Relaxed structures from a DFT study of these cases:
- an O vacancy with added 2 H near the interface of amorphous HfO2 on amorphous In3GaZn2O8
- an O vacancy near the interface of amorphous HfO2 on amorphous In3GaZn2O8

They can include metastable forms and reference structures, such as a clean host or a free molecule. Learned potentials proposed many of the starting structures, and made any amorphous part.

A periodic cell (Ga10H2Hf40In30O159Zn20, charge +2), relaxed in r2SCAN:
261
Lattice="11 0 0 0 11 0 0 0 26.6804" pbc="T T T"
O 4.332 5.681 0.282
In 1.765 9.175 0.297
H 3.29 0.299 0.444
O 3.62 8.297 0.605
Ga 0.854 4.082 0.711
O 10.463 5.402 0.866
In 9.703 1.812 0.989
Zn 4.996 1.691 1.122
O 0.397 7.785 1.141
O 7.021 9.766 1.315
O 6.976 5.376 1.467
O 8.844 7.463 1.709
Zn 6.915 7.619 1.745
In 9.855 9.36 1.843
O 0.55 2.655 1.929
O 1.952 5.08 1.903
O 0.858 10.228 1.921
In 3.745 6.568 2.045
In 4.82 9.818 1.983
Zn 7.254 0.418 2.341
In 8.86 5.283 2.331
Ga 0.774 6.446 2.409
O 9.249 0.284 2.473
In 1.764 1.04 2.524
O 3.518 2.223 2.504
O 6.382 2.267 2.517
Zn 5.927 4.109 2.458
O 9.113 3.197 2.761
O 5.298 7.803 2.813
O 2.178 7.345 3.217
O 3.115 10.495 3.229
Zn 3.027 3.923 3.295
O 4.625 5.108 3.428
O 10.539 5.887 3.641
O 5.845 10.802 3.678
Zn 4.377 1.035 3.911
In 1.651 9.175 3.899
Zn 7.729 2.453 3.989
In 10.932 3.539 4.023
O 10.403 9.078 3.954
O 7.92 5.659 4.242
O 0.616 1.376 4.327
In 9.948 0.092 4.601
In 5.736 6.646 4.678
In 9.252 7.378 4.679
O 1.837 4.009 4.784
O 7.3 8.152 4.761
O 8.056 0.74 4.972
In 6.654 9.951 5.409
O 3.483 1.416 5.527
O 7.015 3.119 5.678
O 9.75 3.714 5.681
O 3.845 6.915 5.756
Ga 8.041 4.686 5.872
O 1.874 9.109 5.943
In 1.538 1.307 6.299
In 2.594 5.274 6.27
O 6.295 5.539 6.339
O 4.759 9.707 6.425
O 10.739 0.061 6.558
O 9.844 7.994 6.557
Ga 3.429 8.425 6.713
Ga 4.237 0.427 6.916
Zn 5.461 3.584 6.871
In 7.617 1.474 6.991
Zn 0.298 9.167 7.053
O 7.526 10.387 7.236
O 5.558 1.569 7.422
O 3.796 4.214 7.522
O 8.759 5.369 7.468
O 0.968 5.6 7.465
In 10.526 4.043 7.709
O 2.695 0.345 7.882
O 0.838 2.357 7.961
Ga 9.09 7.116 7.95
O 9.08 2.347 8.104
Zn 6.417 6.041 8.163
O 2.984 8.084 8.501
In 10.299 0.589 8.596
O 7.492 7.616 8.743
O 6.338 4.05 8.771
O 0.511 9.763 8.916
Zn 1.37 6.703 9.027
In 7.017 9.728 9.125
O 10.357 7.055 9.283
Zn 5.407 1.338 9.448
Zn 2.066 2.071 9.433
In 2.621 9.95 9.516
In 4.333 4.447 9.579
O 4.922 10.414 9.595
O 7.278 1.186 9.706
In 8.006 3.372 9.778
O 10.023 4.28 9.818
O 5.318 6.382 9.77
O 9.061 10.052 9.751
O 3.968 2.45 9.905
O 2.654 5.648 10.197
Ga 10.495 8.804 10.303
O 10.433 1.249 10.532
In 3.737 7.363 10.68
O 2.275 0.541 10.768
Ga 9.768 5.945 10.8
O 1.256 7.908 10.765
In 6.969 7.086 11.044
O 1.629 3.032 11.203
O 7.971 5.286 11.163
O 6.571 9.104 11.15
In 8.541 0.595 11.268
O 9.129 7.691 11.348
In 10.592 3.08 11.636
O 3.461 9.176 11.57
Ga 5.088 10.148 11.574
O 8.476 2.717 11.782
Zn 0.739 0.402 11.883
In 3.544 1.965 11.967
O 4.029 4.101 12.081
In 2.024 4.87 12.088
O 10.802 9.705 12.093
O 5.408 0.912 12.22
O 10.845 5.28 12.187
O 5.221 6.834 12.455
In 1.333 8.346 12.81
Zn 8.077 4.267 12.908
O 8.024 10.688 13.019
In 9.103 8.811 13.128
O 10.771 1.527 13.165
Ga 4.967 5.168 13.206
O 2.261 6.503 13.438
O 2.575 1.008 13.577
O 5.153 9.867 13.644
O 6.393 4.172 13.74
O 1.193 3.92 13.94
O 10.655 7.573 13.948
Zn 5.788 8.044 13.932
O 7.643 7.664 13.993
Hf 6.34 0.416 14.181
Zn 3.349 10.379 14.342
O 9.23 4.659 14.405
Hf 0.045 5.653 14.389
Zn 9.75 0.746 14.685
Hf 1.154 2.06 14.684
O 2.22 8.783 14.719
O 5.198 1.954 15.037
O 4.323 5.316 14.969
O 8.057 0.402 15.379
Hf 3.103 6.95 15.365
O 0.447 10.961 15.367
Zn 8.289 6.716 15.493
O 4.86 7.987 15.647
O 10.4 2.44 15.688
Hf 5.829 3.908 15.698
O 1.502 5.841 15.951
O 5.811 10.769 16.141
O 2.453 2.427 16.21
O 7.492 2.801 16.329
O 6.992 5.43 16.348
O 10.001 5.984 16.28
O 3.077 10.761 16.293
Hf 9.236 3.909 16.403
Hf 1.33 9.744 16.608
Hf 4.325 1.244 16.787
O 7.625 7.942 17.009
Hf 5.798 8.941 17.152
Hf 7.784 0.923 17.286
O 4.699 3.423 17.303
O 2.505 7.827 17.318
O 10.793 8.301 17.361
O 0.089 4.106 17.625
O 9.484 10.67 17.631
Hf 0.606 6.431 17.687
Hf 1.966 3.323 17.9
O 8.585 4.615 18.237
O 5.936 1.283 18.269
O 9.2 2.039 18.29
Hf 7.05 6.016 18.307
Hf 9.022 8.801 18.293
O 5.277 7.369 18.369
O 4.478 9.887 18.515
O 7.221 10.035 18.481
O 1.28 10.641 18.455
O 3.345 1.906 18.633
O 2.181 5.168 18.751
O 0.863 2.102 19.111
Hf 10.464 0.528 19.213
Hf 3.545 8.121 19.223
Hf 5.225 3.003 19.355
Hf 10.008 3.639 19.424
O 5.96 4.831 19.357
O 10.641 5.839 19.525
O 8.33 7.167 19.455
O 1.412 7.677 19.703
Hf 2.512 0.608 19.989
O 9.98 9.456 19.997
Hf 5.941 10.72 19.998
O 6.776 2.407 20.497
O 4.519 1.042 20.649
Hf 1.497 5.751 20.629
O 9.804 1.895 20.734
O 3.597 6.687 20.693
O 2.748 9.633 20.667
O 8.726 4.457 20.796
O 5.207 9.052 20.887
O 0.662 0.138 20.969
O 0.493 3.953 21.016
O 4.222 3.686 21.052
Hf 9.273 6.331 21.098
Hf 0.707 9.045 21.148
O 7.392 10.715 21.349
O 2.315 1.867 21.637
O 0.073 6.952 21.895
Hf 0.351 2.101 22.002
Hf 7.473 3.4 21.98
O 8.014 7.622 22.048
Hf 4.388 5.45 22.121
O 6.4 5.12 22.331
Hf 3.972 8.986 22.441
Hf 4.143 2.162 22.507
O 2.258 5.6 22.518
Hf 8.235 9.543 22.602
O 1.989 8.514 22.777
O 10.245 9.398 22.804
O 4.253 10.951 22.943
O 8.814 5.388 23.139
O 4.931 7.261 23.207
O 6.159 2.259 23.293
O 8.842 2.584 23.352
O 4.047 4.017 23.564
O 0.607 0.667 23.677
Hf 7.186 6.583 23.682
O 0.416 3.237 23.754
Hf 1.329 6.852 23.766
O 7.222 8.711 24.185
O 8.592 10.905 24.292
O 3.177 1.782 24.417
Hf 9.725 4.172 24.503
O 3.903 9.114 24.71
Hf 10.545 10.258 24.67
Hf 7.5 1.776 24.776
Hf 4.16 0.062 24.912
O 10.886 5.91 24.886
O 5.762 5.684 24.973
O 2.821 6.312 24.988
Hf 1.169 1.955 25.18
O 0.615 8.497 25.24
O 6.074 0.21 25.259
O 8.05 3.578 25.537
O 8.299 6.518 25.507
Hf 4.481 7.29 25.523
Hf 3.943 4.221 25.554
Hf 7.444 9.859 25.993
H 7.089 7.309 26.108
O 0.015 0.558 26.182
O 10.622 3.125 26.169
O 2.201 3.492 26.232
Hf 10.044 7.094 26.332
O 9.377 9.19 26.296
O 2.602 0.127 26.414
O 5.314 3.017 26.364
Zn 6.737 4.7 26.381
O 6.366 7.935 26.445
O 8.067 0.958 26.637

A periodic cell (Ga10H2Hf40In30O159Zn20, charge +2), relaxed in r2SCAN:
261
Lattice="11 0 0 0 11 0 0 0 26.6804" pbc="T T T"
O 7.974 1.204 0.007
O 5.135 3.096 0.017
In 1.731 9.28 0.237
O 4.291 5.718 0.256
H 7.266 1.591 0.565
O 3.556 8.327 0.577
Ga 0.808 4.132 0.702
O 10.433 5.454 0.873
In 9.742 1.849 1.061
O 0.375 7.834 1.099
Zn 4.813 1.502 1.178
O 6.971 9.826 1.279
O 6.98 5.364 1.416
O 8.812 7.499 1.748
Zn 6.898 7.703 1.793
In 9.838 9.379 1.801
O 0.57 2.681 1.924
Zn 5.707 3.981 1.927
O 1.92 5.104 1.899
In 4.714 9.833 1.928
O 0.815 10.271 1.89
In 3.7 6.588 2.022
O 6.464 2.156 2.309
In 8.814 5.291 2.339
O 9.219 0.282 2.449
Ga 0.731 6.476 2.374
In 1.761 1.038 2.495
Zn 7.229 0.273 2.593
O 3.512 2.2 2.595
O 9.119 3.211 2.774
O 5.248 7.819 2.791
O 2.134 7.358 3.202
Zn 3.034 3.951 3.296
O 4.669 5.049 3.26
O 3.049 10.481 3.262
O 10.516 5.901 3.628
O 5.737 10.724 3.742
Zn 7.6 2.519 3.886
O 10.376 9.101 3.94
In 1.594 9.167 3.91
Zn 4.288 0.956 3.992
In 10.93 3.562 4.03
O 0.6 1.384 4.319
O 7.914 5.652 4.254
In 9.919 0.121 4.577
In 5.732 6.541 4.593
In 9.229 7.39 4.649
O 7.26 8.123 4.709
O 1.837 4.02 4.776
O 7.989 0.713 4.879
In 6.596 9.875 5.45
O 3.451 1.404 5.604
O 7 3.104 5.635
O 9.749 3.715 5.693
O 3.839 6.88 5.72
Ga 8.036 4.669 5.87
O 1.856 9.087 5.953
In 1.502 1.273 6.309
In 2.584 5.258 6.282
O 6.274 5.509 6.324
O 10.698 0.045 6.541
O 9.82 7.969 6.543
O 4.73 9.686 6.49
Ga 3.413 8.38 6.701
In 7.612 1.456 6.909
Zn 5.454 3.564 6.87
Ga 4.213 0.408 6.986
Zn 0.266 9.15 7.041
O 7.534 10.375 7.223
O 5.566 1.548 7.422
O 3.789 4.192 7.529
O 8.729 5.343 7.485
O 0.96 5.578 7.478
In 10.516 4.022 7.712
O 2.661 0.333 7.935
Ga 9.083 7.092 7.945
O 0.811 2.327 7.974
O 9.046 2.316 8.08
Zn 6.414 6.021 8.151
O 2.978 8.046 8.495
In 10.264 0.571 8.59
O 7.484 7.605 8.733
O 6.331 4.027 8.768
O 0.484 9.748 8.9
Zn 1.378 6.693 9.028
In 7.01 9.721 9.121
O 10.353 7.033 9.28
Zn 2.072 2.014 9.426
Zn 5.419 1.325 9.455
In 2.59 9.895 9.534
In 4.33 4.423 9.58
O 4.92 10.399 9.599
O 7.278 1.165 9.732
In 7.998 3.339 9.771
O 10.015 4.248 9.815
O 5.326 6.356 9.774
O 9.048 10.033 9.756
O 3.968 2.423 9.908
O 2.658 5.637 10.206
Ga 10.483 8.786 10.296
O 10.428 1.226 10.53
In 3.759 7.335 10.701
O 1.268 7.934 10.742
O 2.284 0.5 10.792
Ga 9.768 5.918 10.792
In 6.978 7.071 11.038
O 6.575 9.086 11.149
O 1.641 3.001 11.206
O 7.974 5.265 11.161
In 8.539 0.574 11.281
O 9.133 7.667 11.348
In 10.601 3.059 11.625
O 3.475 9.146 11.588
Ga 5.096 10.128 11.582
O 8.488 2.699 11.786
Zn 0.731 0.381 11.871
In 3.555 1.936 11.97
O 4.051 4.079 12.08
In 2.043 4.843 12.089
O 10.799 9.687 12.093
O 5.42 0.887 12.238
O 10.864 5.263 12.173
O 5.251 6.822 12.472
In 1.36 8.346 12.8
Zn 8.088 4.249 12.905
O 8.027 10.661 13.027
In 9.114 8.787 13.127
O 10.801 1.508 13.17
Ga 4.987 5.15 13.204
O 2.309 6.507 13.408
O 2.624 0.999 13.614
O 5.172 9.844 13.664
O 6.411 4.16 13.755
O 1.224 3.916 13.941
O 10.682 7.56 13.93
O 7.661 7.652 14.012
Zn 5.804 8.023 13.979
Hf 6.363 0.386 14.195
O 9.255 4.638 14.392
Hf 0.06 5.643 14.368
Zn 3.379 10.364 14.382
Zn 9.792 0.727 14.698
Hf 1.185 2.052 14.682
O 2.235 8.78 14.726
O 4.348 5.309 14.969
O 5.231 1.942 15.052
Hf 3.138 6.951 15.35
O 8.098 0.375 15.384
O 0.508 10.973 15.389
Zn 8.304 6.719 15.514
O 10.427 2.425 15.688
Hf 5.849 3.903 15.708
O 4.882 7.992 15.703
O 1.527 5.848 15.918
O 2.486 2.385 16.219
O 5.843 10.749 16.167
O 7.518 2.791 16.324
O 10.022 5.973 16.259
Hf 9.261 3.895 16.387
O 7.017 5.418 16.357
O 3.15 10.7 16.365
Hf 1.351 9.737 16.637
Hf 4.358 1.236 16.787
O 7.653 7.937 17.034
Hf 5.846 8.946 17.236
Hf 7.84 0.914 17.283
O 4.693 3.437 17.323
O 2.52 7.805 17.313
O 10.832 8.278 17.336
O 0.141 4.108 17.599
O 9.566 10.667 17.634
Hf 0.613 6.392 17.653
Hf 2.011 3.297 17.903
O 8.647 4.615 18.217
O 5.966 1.295 18.253
O 9.227 2.027 18.303
Hf 7.092 5.993 18.319
Hf 9.079 8.802 18.296
O 5.307 7.302 18.377
O 7.288 10.063 18.488
O 1.374 10.596 18.503
O 3.382 1.87 18.654
O 2.212 5.167 18.733
O 4.627 9.788 18.741
O 0.884 2.085 19.071
Hf 3.519 8.057 19.157
Hf 10.509 0.505 19.255
Hf 5.216 2.986 19.359
Hf 10.075 3.632 19.407
O 6.087 4.746 19.404
O 10.681 5.844 19.52
O 8.363 7.16 19.45
O 1.458 7.692 19.74
O 10.114 9.39 19.948
Hf 2.611 0.548 20.032
Hf 6.211 10.963 20.103
O 6.79 2.244 20.461
Hf 1.531 5.745 20.614
O 3.682 6.666 20.628
O 4.559 1.045 20.718
O 9.889 1.916 20.719
O 2.949 9.574 20.735
O 8.763 4.453 20.763
O 0.747 0.101 20.996
O 0.536 3.963 21.009
O 4.264 3.695 21.064
Hf 9.306 6.34 21.104
O 7.939 10.897 21.071
Hf 0.753 9.025 21.191
O 2.332 1.892 21.619
O 5.811 9.542 21.576
Hf 7.476 3.403 21.871
O 0.1 6.977 21.896
Hf 0.386 2.098 22.027
O 7.999 7.619 22.008
Hf 4.405 5.482 22.129
O 6.427 5.117 22.309
O 2.287 5.636 22.496
Hf 8.025 9.57 22.485
Hf 4.099 2.203 22.574
Hf 4.078 9.128 22.557
O 2.012 8.561 22.845
O 10.074 9.41 22.773
O 4.047 0.092 23.096
O 8.861 5.433 23.106
O 6.164 2.251 23.201
O 8.836 2.599 23.228
O 4.917 7.276 23.182
O 4.093 4.067 23.585
Hf 7.192 6.583 23.646
O 0.552 0.665 23.696
O 0.417 3.217 23.763
Hf 1.329 6.88 23.757
O 7.142 8.667 24.191
O 8.454 10.917 24.284
O 3.217 1.964 24.54
Hf 9.755 4.167 24.456
Hf 7.488 1.779 24.61
Hf 10.44 10.242 24.612
O 4.027 9.172 24.729
O 10.879 5.911 24.881
O 5.761 5.72 24.951
O 2.803 6.332 24.976
Hf 4.027 0.163 25.096
O 0.508 8.493 25.208
O 6.035 0.31 25.315
Hf 1.129 1.871 25.274
O 7.982 3.588 25.373
O 8.274 6.492 25.51
Hf 4.468 7.295 25.502
Hf 3.882 4.206 25.589
Hf 7.31 9.809 25.931
O 2.284 0.163 26.138
H 7.056 7.317 26.129
O 10.726 0.597 26.165
O 10.562 3.161 26.179
O 2.11 3.537 26.219
Zn 6.951 4.921 26.268
Hf 10.04 7.125 26.3
O 9.262 9.196 26.255
O 6.337 7.93 26.479

A periodic cell (Ga10H2Hf40In30O159Zn20, charge +2), relaxed in r2SCAN:
261
Lattice="11 0 0 0 11 0 0 0 26.6804" pbc="T T T"
O 4.401 5.73 0.284
In 1.734 9.319 0.276
H 7.363 1.496 0.592
O 3.495 8.287 0.629
Ga 0.877 4.098 0.703
O 10.539 5.419 0.895
In 9.803 1.838 1.071
O 0.4 7.837 1.135
Zn 4.887 1.393 1.296
O 7.458 9.725 1.395
O 7.007 5.301 1.457
O 8.854 7.367 1.583
Zn 6.917 7.58 1.574
In 9.711 9.372 1.8
O 0.639 2.674 1.938
O 1.998 5.078 1.9
In 4.766 9.737 1.919
O 0.774 10.252 1.941
In 3.726 6.564 2.044
O 6.531 2.166 2.276
Zn 5.879 3.994 2.294
In 8.887 5.293 2.342
Ga 0.772 6.449 2.367
O 9.298 0.364 2.51
In 1.79 1.003 2.478
O 3.568 2.144 2.601
Zn 7.297 0.221 2.652
O 5.343 7.768 2.744
O 9.174 3.22 2.77
O 2.163 7.31 3.249
O 3.078 10.418 3.209
Zn 3.057 3.898 3.291
O 4.677 5.047 3.357
O 10.558 5.897 3.645
O 5.78 10.683 3.748
Zn 7.733 2.469 3.906
In 1.559 9.141 3.851
O 10.318 9.069 3.917
Zn 4.277 0.841 4.03
In 10.975 3.548 4.043
O 7.937 5.648 4.242
O 0.656 1.371 4.325
In 9.967 0.108 4.586
In 5.761 6.582 4.625
In 9.255 7.36 4.703
O 1.876 4.009 4.78
O 7.286 8.097 4.82
O 8.023 0.694 4.895
In 6.625 9.873 5.488
O 3.479 1.393 5.615
O 7.013 3.094 5.603
O 9.758 3.687 5.682
O 3.866 6.908 5.727
Ga 8.047 4.659 5.859
O 1.857 9.123 5.901
In 1.525 1.268 6.318
In 2.606 5.279 6.267
O 6.289 5.489 6.324
O 4.741 9.704 6.491
O 10.712 0.054 6.551
O 9.857 7.986 6.567
Ga 3.404 8.414 6.679
In 7.622 1.47 6.917
Zn 5.465 3.571 6.865
Ga 4.235 0.42 7.022
Zn 0.305 9.165 7.048
O 7.556 10.396 7.249
O 5.583 1.571 7.437
O 8.763 5.361 7.45
O 3.798 4.207 7.519
O 0.971 5.585 7.456
In 10.528 4.028 7.709
O 2.668 0.329 7.939
O 0.821 2.334 7.969
Ga 9.096 7.103 7.954
O 9.055 2.332 8.081
Zn 6.417 6.031 8.144
O 2.953 8.066 8.465
In 10.265 0.579 8.596
O 7.491 7.61 8.731
O 6.341 4.044 8.768
O 0.485 9.76 8.906
Zn 1.383 6.702 9.012
In 7.021 9.733 9.138
O 10.367 7.037 9.286
Zn 2.066 2.025 9.431
Zn 5.435 1.35 9.482
In 2.587 9.897 9.545
In 4.329 4.438 9.571
O 4.938 10.418 9.587
O 7.294 1.179 9.745
In 8.003 3.349 9.777
O 10.015 4.261 9.81
O 5.317 6.376 9.756
O 9.053 10.045 9.767
O 3.967 2.438 9.901
O 2.65 5.646 10.199
Ga 10.486 8.796 10.3
O 10.435 1.243 10.53
In 3.751 7.337 10.711
O 1.278 7.949 10.746
O 2.28 0.513 10.785
Ga 9.766 5.927 10.794
In 6.971 7.074 11.03
O 1.634 3.016 11.201
O 7.97 5.274 11.159
O 6.574 9.09 11.156
In 8.557 0.59 11.298
O 9.13 7.677 11.341
In 10.598 3.072 11.636
O 3.482 9.163 11.567
Ga 5.098 10.146 11.573
O 8.487 2.715 11.791
Zn 0.737 0.393 11.886
In 3.542 1.954 11.966
O 4.037 4.093 12.074
In 2.03 4.854 12.089
O 10.792 9.698 12.091
O 5.41 0.909 12.223
O 10.854 5.274 12.176
O 5.228 6.822 12.452
In 1.333 8.345 12.807
Zn 8.075 4.263 12.91
O 8.023 10.674 13.036
In 9.098 8.796 13.124
O 10.77 1.513 13.166
Ga 4.97 5.156 13.207
O 2.275 6.505 13.419
O 2.582 1.002 13.582
O 5.158 9.864 13.647
O 6.395 4.165 13.749
O 1.196 3.914 13.936
O 10.66 7.567 13.935
Zn 5.793 8.04 13.932
O 7.645 7.647 13.991
Hf 6.341 0.415 14.192
Zn 3.355 10.375 14.348
O 9.239 4.652 14.398
Hf 0.05 5.65 14.382
Zn 9.756 0.732 14.7
Hf 1.157 2.051 14.683
O 2.223 8.781 14.713
O 5.201 1.954 15.048
O 4.322 5.316 14.965
O 8.057 0.413 15.39
Hf 3.112 6.958 15.361
O 0.457 10.956 15.373
Zn 8.293 6.718 15.5
O 10.405 2.431 15.686
Hf 5.826 3.912 15.709
O 4.871 7.986 15.652
O 1.512 5.848 15.935
O 5.813 10.767 16.145
O 2.461 2.413 16.203
O 7.492 2.811 16.337
O 6.981 5.444 16.349
O 10.011 5.988 16.264
O 3.087 10.751 16.3
Hf 9.245 3.906 16.391
Hf 1.338 9.746 16.625
Hf 4.328 1.239 16.795
O 7.638 7.953 17.009
Hf 5.809 8.943 17.161
Hf 7.788 0.934 17.297
O 4.681 3.433 17.31
O 2.513 7.831 17.319
O 10.802 8.305 17.364
O 0.11 4.112 17.601
O 9.492 10.682 17.639
Hf 0.618 6.433 17.674
Hf 1.988 3.327 17.887
O 8.611 4.631 18.212
O 5.933 1.29 18.272
O 9.209 2.052 18.285
Hf 7.069 6.019 18.309
Hf 9.032 8.811 18.297
O 5.293 7.379 18.383
O 4.494 9.894 18.525
O 7.229 10.044 18.494
O 1.285 10.649 18.468
O 3.349 1.906 18.64
O 2.188 5.17 18.739
O 0.87 2.119 19.1
Hf 10.47 0.543 19.222
Hf 3.557 8.135 19.238
Hf 5.22 3.012 19.364
Hf 10.041 3.648 19.404
O 5.98 4.829 19.356
O 8.355 7.171 19.447
O 10.669 5.848 19.513
O 1.433 7.693 19.713
Hf 2.505 0.633 20.011
O 9.984 9.462 20.006
Hf 5.939 10.733 20.009
O 6.789 2.411 20.476
Hf 1.524 5.757 20.622
O 4.512 1.045 20.673
O 9.816 1.919 20.724
O 8.725 4.478 20.732
O 3.61 6.654 20.651
O 2.752 9.66 20.683
O 5.204 9.082 20.92
O 0.657 0.153 20.984
O 0.489 3.973 21.028
O 4.236 3.697 21.067
Hf 9.311 6.331 21.087
Hf 0.72 9.057 21.153
O 7.396 10.731 21.368
O 2.3 1.895 21.653
Hf 7.497 3.444 21.924
O 0.102 6.956 21.9
Hf 0.332 2.129 22.042
O 8.026 7.608 22.022
Hf 4.409 5.484 22.116
O 6.422 5.151 22.318
Hf 4.124 2.167 22.535
O 2.289 5.601 22.514
Hf 3.964 9.062 22.488
Hf 8.237 9.517 22.58
O 1.992 8.528 22.783
O 10.235 9.402 22.795
O 4.246 0.005 23.025
O 8.857 5.362 23.08
O 6.186 2.256 23.238
O 4.893 7.304 23.205
O 8.889 2.58 23.267
O 4.111 4.053 23.586
O 0.578 0.668 23.708
Hf 7.228 6.573 23.677
O 0.403 3.233 23.796
Hf 1.361 6.847 23.767
O 7.249 8.647 24.174
O 8.563 10.875 24.302
O 3.17 1.839 24.404
Hf 9.729 4.184 24.518
Hf 7.545 1.714 24.578
O 3.86 9.161 24.729
Hf 10.535 10.22 24.672
O 10.951 5.878 24.883
Hf 4.081 0.122 25.04
O 5.781 5.755 24.96
O 2.855 6.258 25.004
O 0.616 8.475 25.224
O 6.082 0.252 25.329
Hf 1.184 1.862 25.252
O 7.891 3.537 25.425
O 8.425 6.336 25.448
Hf 3.832 4.395 25.525
Hf 4.529 7.396 25.548
Hf 7.36 9.745 25.988
O 10.844 0.55 26.207
O 10.585 3.132 26.203
O 2.178 3.523 26.196
O 9.346 9.125 26.191
O 2.423 0.217 26.256
Zn 7.062 5.135 26.276
Hf 10.1 7.109 26.324
H 5.992 3.014 26.424
O 5.039 2.9 26.55
O 6.138 8.213 26.491
O 8.05 1.137 26.676
